Relaxed surfaces of VScO4 (I41/a)

Miller indices refer to the conventional cell with roughly a = 4.9 Å, c = 10.7 Å. A slab's termination, or an adsorbate's site, needn't be the most stable one. Unless it was free, the lattice is the bulk crystal's, which may come from another functional.

A (001) slab (16 O, 4 Sc and 4 V atoms), relaxed in r2SCAN:
24
Lattice="4.8514 0 0 0 4.8514 0 0 0 24.6094" pbc="T T F"
O 0.922 0.066 7.425
O 3.929 2.36 7.425
V 0 1.213 8.262
Sc 2.426 3.639 8.457
O 3.598 0.332 9.144
O 1.253 2.094 9.144
O 3.567 2.801 10.125
O 1.285 4.476 10.125
Sc 2.426 1.213 10.949
V 0 3.639 10.949
O 4.073 0.043 11.824
O 0.778 2.383 11.824
O 1.647 0.043 12.785
O 3.204 2.383 12.785
Sc 0 1.213 13.661
V 2.426 3.639 13.661
O 1.141 2.801 14.484
O 3.71 4.476 14.484
O 1.173 0.332 15.465
O 3.679 2.094 15.465
Sc 0 3.639 16.153
V 2.426 1.213 16.348
O 3.348 0.066 17.185
O 1.503 2.36 17.185

A (114) slab (40 O, 10 Sc and 10 V atoms), relaxed in r2SCAN:
60
Lattice="6.8609 0 0 3.4305 8.6755 0 0 0 25.3915" pbc="T T F"
O 4.802 1.19 7.236
O 9.544 7.374 7.154
O 5.779 7.454 7.305
O 4.232 5.203 7.806
V 4.202 6.866 7.787
Sc 7.727 7.911 7.967
V 5.696 1.751 8.55
O 7.405 2.076 8.515
O 6.424 4.7 9.123
Sc 2.489 2.187 9.206
O 4.514 2.813 9.327
O 5.584 0.314 9.433
O 2.895 0.135 9.455
O 2.273 4.223 9.474
O 4.032 7.034 9.538
O 8.044 6.744 9.786
Sc 4.366 4.951 9.884
V 7.718 5.048 10.057
V 6.003 8.02 10.974
Sc 9.477 7.92 11.116
O 5.764 6.288 11.211
O 2.71 2.136 11.262
O 1.156 0.096 11.554
O 7.362 4.233 11.588
O 5.837 1.542 11.702
O 2.853 5.828 11.692
O 4.632 3.919 11.872
O 7.412 8.342 11.942
V 4.306 2.262 12.093
Sc 7.704 2.331 12.411
Sc 6.017 5.242 12.98
V 2.555 5.311 13.298
O 9.74 7.907 13.45
O 2.229 3.654 13.52
O 4.008 1.745 13.699
O 7.885 6.031 13.69
O 6.359 3.34 13.803
O 5.705 7.477 13.837
O 4.151 5.437 14.13
O 1.097 1.285 14.18
Sc 7.675 8.329 14.275
V 4.289 8.228 14.418
V 6.004 2.525 15.334
Sc 2.495 2.622 15.507
O 5.678 0.829 15.606
O 2.829 0.539 15.854
O 4.588 3.349 15.917
O 3.966 7.438 15.937
O 8.138 7.259 15.959
O 2.347 4.76 16.064
Sc 4.372 5.386 16.186
O 7.298 2.873 16.268
V 8.026 5.822 16.842
O 6.317 5.497 16.877
Sc 9.426 8.338 17.425
V 2.659 0.707 17.605
O 2.629 2.37 17.585
O 1.082 0.119 18.087
O 4.178 0.199 18.237
O 8.92 6.382 18.156

A (112) slab (32 O, 8 Sc and 8 V atoms), relaxed in r2SCAN:
48
Lattice="6.3214 0 0 0 6.8609 0 0 0 26.928" pbc="T T F"
O 1.282 0.827 7.512
O 4.314 0.585 8.37
O 0.024 5.537 8.506
O 3.834 4.511 8.716
V 1.539 0.932 9.069
V 4.804 5.965 9.059
O 2.467 2.448 9.247
Sc 4.562 2.482 9.318
Sc 1.691 4.457 9.333
O 0.033 1.343 9.877
O 2.208 6.318 9.868
O 6.063 3.861 10.329
O 4.735 6.283 10.802
O 4.322 2.207 11.338
O 2.362 4.083 11.278
O 1.942 1.117 11.849
Sc 6.075 0.831 11.972
V 6.014 4.293 12.003
Sc 2.935 6.034 11.987
V 2.799 2.589 12.064
O 0.638 5.729 12.173
O 0.296 2.853 12.763
O 4.514 4.611 12.794
O 4.269 0.51 13.193
O 2.789 2.92 13.735
O 2.544 5.68 14.134
O 0.441 0.577 14.165
O 0.099 4.563 14.755
V 4.259 0.841 14.864
Sc 4.123 4.258 14.941
V 1.044 5.998 14.925
Sc 0.983 2.599 14.956
O 5.116 2.313 15.079
O 2.736 1.223 15.59
O 4.696 6.208 15.65
O 2.323 4.008 16.126
O 0.995 6.43 16.599
O 0.703 2.088 17.051
O 4.85 3.974 17.06
Sc 2.496 0.948 17.609
Sc 5.367 5.834 17.595
O 4.591 0.982 17.681
V 5.519 2.499 17.859
V 2.254 4.326 17.869
O 3.224 5.78 18.212
O 0.712 4.754 18.422
O 2.744 2.845 18.558
O 5.777 2.603 19.416

A (101) slab (24 O, 6 Sc and 6 V atoms), relaxed in r2SCAN:
36
Lattice="4.8514 0 0 -2.4257 5.8375 0 0 0 27.035" pbc="T T F"
O -0.229 1.631 7.224
O 3.127 3.95 7.592
Sc 1.093 0.121 7.83
O 0.569 4.904 8.116
V 3.676 2.524 8.327
O 2.24 1.587 8.738
O 0.01 0.299 9.483
V 1.142 4.972 9.681
O -0.346 2.881 9.823
O 2.021 3.674 10.463
Sc 1.196 1.673 10.744
O -0.146 5.495 10.69
Sc -1.262 4.019 11.859
O 0.014 0.131 11.97
O 2.83 1.937 12.174
O 0.387 2.755 12.491
V 3.631 0.64 13.019
O -0.051 5.344 13.304
O 2.477 4.105 13.731
V 1.221 2.971 14.016
O 4.465 0.856 14.544
O 2.022 1.675 14.861
O -0.014 3.481 15.065
Sc -1.164 5.43 15.176
Sc 3.656 1.938 16.291
O 2.572 3.954 16.345
O 0.405 5.775 16.572
O 0.346 0.731 17.212
V 1.284 4.477 17.354
O -0.01 3.313 17.552
O 2.612 2.024 18.297
V 1.176 1.088 18.708
O 1.857 4.544 18.918
Sc -1.093 3.49 19.205
O -0.702 5.499 19.443
O 0.229 1.981 19.811
